Relaxed crystal structures

C3H3S2I (Fmm2), relaxed in r2SCAN+D4:
{"group": "Fmm2", "cell": {"a": 7.606, "b": 9.756, "c": 9.723}, "sites": [["S", "8c", 0, 0.104, 0], ["C", "8c", 0, 0.119, 0.172], ["C", "4a", 0, 0, 0.2483], ["H", "4a", 0, 0, 0.36], ["H", "8c", 0, 0.2235, 0.2106], ["I", "4a", 0, 0, 0.6441]]}

CH3SBr (P21), relaxed in r2SCAN+D4:
{"group": "P2_1", "cell": {"a": 8.24, "b": 4.04, "c": 5.624, "beta": 103}, "sites": [["S", "2a", 0.1265, 0, 0.0909], ["Br", "2a", 0.3572, 0.2681, 0.2973], ["C", "2a", 0.1819, 0.9953, 0.7985], ["H", "2a", 0.0756, 0.8947, 0.6675], ["H", "2a", 0.2915, 0.8414, 0.8068], ["H", "2a", 0.2065, 0.2461, 0.7463]]}

H3SCl (R3m), relaxed in r2SCAN+D4:
{"group": "R3m", "cell": {"a": 5.327, "c": 8.256}, "sites": [["H", "9b", 0.1299, 0.8701, 0], ["S", "3a", 0, 0, 0.9139], ["Cl", "3a", 0, 0, 0.4408]]}

CH3SI (P21), relaxed in r2SCAN+D4:
{"group": "P2_1", "cell": {"a": 9.701, "b": 4.3, "c": 5.38, "beta": 108.37}, "sites": [["S", "2a", 0.1298, 0, 0.1074], ["I", "2a", 0.356, 0.272, 0.3296], ["C", "2a", 0.1495, 0.9665, 0.786], ["H", "2a", 0.0494, 0.8595, 0.6635], ["H", "2a", 0.242, 0.8199, 0.7911], ["H", "2a", 0.1621, 0.1953, 0.7097]]}

CH3SI (P21), relaxed in rev-vdW-DF2:
{"group": "P2_1", "cell": {"a": 9.034, "b": 4.25, "c": 5.523, "beta": 106.12}, "sites": [["S", "2a", 0.1219, 0, 0.0945], ["I", "2a", 0.3583, 0.3021, 0.3184], ["C", "2a", 0.1607, 0.9727, 0.7894], ["H", "2a", 0.0591, 0.8612, 0.6602], ["H", "2a", 0.2639, 0.8282, 0.803], ["H", "2a", 0.1771, 0.209, 0.7202]]}

C2H5SBr (P21), relaxed in r2SCAN+D4:
{"group": "P2_1", "cell": {"a": 7.843, "b": 5.067, "c": 5.788, "beta": 101.91}, "sites": [["S", "2a", 0.1263, 0, 0.0027], ["Br", "2a", 0.3439, 0.2762, -0.0193], ["C", "2a", 0.1454, 0.9899, 0.3205], ["C", "2a", 0.293, 0.818, 0.4475], ["H", "2a", 0.0179, 0.9154, 0.3379], ["H", "2a", 0.1553, 0.193, 0.3846], ["H", "2a", 0.4189, 0.8976, 0.43], ["H", "2a", 0.2817, 0.619, 0.3749], ["H", "2a", 0.2913, 0.8072, 0.6352]]}

C2H5SCl (P21), relaxed in r2SCAN+D4:
{"group": "P2_1", "cell": {"a": 7.666, "b": 5.005, "c": 5.614, "beta": 101.56}, "sites": [["S", "2a", 0.1286, 0, -0.0044], ["Cl", "2a", 0.3341, 0.2577, 0.9668], ["C", "2a", 0.1581, 0.9829, 0.3237], ["C", "2a", 0.3092, 0.802, 0.4408], ["H", "2a", 0.0286, 0.9117, 0.3503], ["H", "2a", 0.174, 0.1871, 0.3926], ["H", "2a", 0.4364, 0.8774, 0.4108], ["H", "2a", 0.2905, 0.6022, 0.3634], ["H", "2a", 0.316, 0.7897, 0.6364]]}

(H3O)H3SCl2 (Pm), relaxed in r2SCAN+D4:
{"group": "Pm", "cell": {"a": 6.218, "b": 5.125, "c": 4.117, "beta": 103.55}, "sites": [["Cl", "1a", 0, 0, 0], ["Cl", "1b", 0.4777, 0.5, -0.138], ["S", "1a", 0.4963, 0, 0.4275], ["H", "1a", 0.7142, 0, 0.6062], ["H", "2c", 0.5142, 0.1994, 0.2081], ["O", "1b", 0.04, 0.5, 0.3831], ["H", "1b", 0.1888, 0.5, 0.5518], ["H", "2c", 0.0245, 0.3358, 0.242]]}
